Relaxed point defects in Fe2CoSn3 (Cmmm)

Each is one defect in a periodic cell, named by the atoms that it adds and removes. Nearby atoms may have rearranged, and its site needn't be the most stable one. Unless it was free, the lattice is the bulk crystal's, which may come from another functional.

One Fe vacancy (Co8Fe15Sn24, net moment 50.5 μB), relaxed in r2SCAN:
47
Lattice="-5.2904 0 -9.0137 5.2904 0 -9.0137 5.2904 -9.1842 0" pbc="T T T"
Sn 5.323 -7.615 -15.878
Sn 2.644 -6.133 -15.759
Sn 2.649 -3.057 -15.777
Sn -0.002 -1.514 -15.774
Co 5.282 -9.17 -13.534
Fe 1.323 -6.888 -13.462
Fe 3.968 -6.888 -13.52
Co 2.654 -4.606 -13.507
Sn 5.295 -4.59 -13.505
Fe 1.323 -2.296 -13.52
Fe 3.968 -2.296 -13.514
Sn 2.641 -0.002 -13.505
Sn 5.292 -7.643 -11.282
Sn 2.648 -3.078 -11.267
Sn -0.004 -1.535 -11.264
Sn 2.613 -6.161 -11.163
Sn 2.554 -9.035 -9.014
Fe 4.054 -6.886 -9.014
Fe 6.613 -6.888 -9.014
Fe 9.172 -6.89 -9.014
Sn 0.091 -4.742 -9.014
Co -2.606 -4.59 -9.014
Sn 5.326 -4.57 -9.014
Co 2.705 -4.54 -9.014
Fe -3.954 -2.255 -9.014
Fe -1.323 -2.296 -9.014
Fe 1.309 -2.337 -9.014
Fe 3.968 -2.296 -9.014
Co 5.231 -0.052 -9.014
Co -0.04 -0.002 -9.014
Sn 2.609 -0.022 -9.014
Sn 2.613 -6.161 -6.864
Sn 2.648 -3.078 -6.76
Sn -0.004 -1.535 -6.764
Sn 5.292 -7.643 -6.745
Fe 1.323 -6.888 -4.565
Co 5.282 -9.17 -4.494
Fe 3.968 -6.888 -4.507
Co 2.654 -4.606 -4.52
Sn 5.295 -4.59 -4.523
Fe 1.323 -2.296 -4.507
Fe 3.968 -2.296 -4.513
Sn 2.641 -0.002 -4.523
Sn 2.644 -6.133 -2.268
Sn 2.649 -3.057 -2.25
Sn -0.002 -1.514 -2.254
Sn 5.323 -7.615 -2.149

One Co vacancy (Co7Fe16Sn24, net moment 51.2 μB), relaxed in r2SCAN:
47
Lattice="-5.2904 0 -9.0137 5.2904 0 -9.0137 5.2904 -9.1842 0" pbc="T T T"
Sn 5.29 -7.686 -15.858
Sn 0 -1.498 -15.858
Sn 2.649 -6.129 -15.765
Sn 2.641 -3.055 -15.765
Co 0 0 -13.564
Fe 3.978 -6.893 -13.53
Fe 6.603 -6.893 -13.53
Co 2.645 -4.592 -13.52
Fe -1.313 -2.291 -13.53
Fe 1.313 -2.291 -13.53
Sn 5.29 -7.663 -11.273
Sn 2.641 -6.129 -11.276
Sn 2.649 -3.055 -11.276
Sn 0 -1.521 -11.273
Fe 3.963 -6.923 -9.014
Fe 6.617 -6.923 -9.014
Fe 1.367 -6.82 -9.014
Fe 9.214 -6.82 -9.014
Sn 0 -4.561 -9.014
Co 2.645 -4.592 -9.014
Sn 5.29 -4.623 -9.014
Fe -3.924 -2.364 -9.014
Fe 3.924 -2.364 -9.014
Fe -1.327 -2.261 -9.014
Fe 1.327 -2.261 -9.014
Sn -2.798 0 -9.014
Co 0 0 -9.014
Sn 2.798 0 -9.014
Sn 5.29 -7.663 -6.754
Sn 2.641 -6.129 -6.752
Sn 2.649 -3.055 -6.752
Sn 0 -1.521 -6.754
Fe 3.978 -6.893 -4.497
Fe 6.603 -6.893 -4.497
Sn 0 -4.592 -4.507
Co 2.645 -4.592 -4.507
Sn 5.29 -4.592 -4.507
Fe -1.313 -2.291 -4.497
Fe 1.313 -2.291 -4.497
Sn -2.645 0 -4.507
Co 0 0 -4.464
Sn 2.645 0 -4.507
Sn 2.649 -6.129 -2.262
Sn 2.641 -3.055 -2.262
Sn 5.29 -7.686 -2.169
Sn 0 -1.498 -2.169
Co 2.645 -4.592 0

One Sn vacancy (Co8Fe16Sn23, net moment 53 μB), relaxed in r2SCAN:
47
Lattice="-5.2904 0 -9.0137 5.2904 0 -9.0137 5.2904 -9.1842 0" pbc="T T T"
Fe 4.031 -6.946 -17.919
Sn 2.603 -3.109 -15.772
Sn 0.017 -1.309 -15.773
Fe 5.315 -7.582 -15.703
Sn 2.899 -6.265 -15.58
Sn 2.798 -9.006 -13.575
Sn 5.199 -4.807 -13.586
Co 5.38 -9.155 -13.53
Fe 6.631 -6.97 -13.535
Co 2.58 -4.53 -13.504
Fe 3.989 -2.362 -13.529
Fe -1.315 -2.259 -13.531
Fe 1.301 -2.299 -13.525
Sn 5.24 -7.613 -11.349
Sn 2.658 -6.158 -11.34
Sn 2.646 -3.077 -11.263
Sn 0.003 -1.501 -11.278
Co 0.016 -9.171 -9.036
Co 5.303 -9.181 -9.008
Fe 1.26 -6.941 -8.97
Fe 3.969 -6.882 -9.046
Fe 6.631 -6.888 -8.98
Sn 0.003 -4.618 -8.969
Co 2.656 -4.619 -9.015
Co 7.931 -4.617 -8.996
Fe -1.322 -2.316 -9.01
Fe 1.33 -2.311 -9.017
Fe 3.984 -2.306 -9.009
Fe 6.609 -2.3 -9.004
Sn -2.637 -0.007 -8.977
Sn 2.657 -0.009 -8.981
Sn 5.298 -4.598 -8.948
Sn 5.303 -7.609 -6.764
Sn 2.519 -6.22 -6.757
Sn 2.689 -3.084 -6.757
Sn 0.01 -1.554 -6.76
Sn 5.26 -4.577 -4.55
Fe 3.957 -6.875 -4.495
Fe 6.523 -6.896 -4.507
Co 2.626 -4.61 -4.507
Fe 1.339 -2.312 -4.521
Sn -2.602 -0.034 -4.549
Co 0.07 -0.013 -4.528
Sn 5.287 -7.664 -2.253
Sn 2.652 -3.076 -2.261
Sn 0.018 -1.552 -2.268
Sn 2.633 -6.155 -2.225
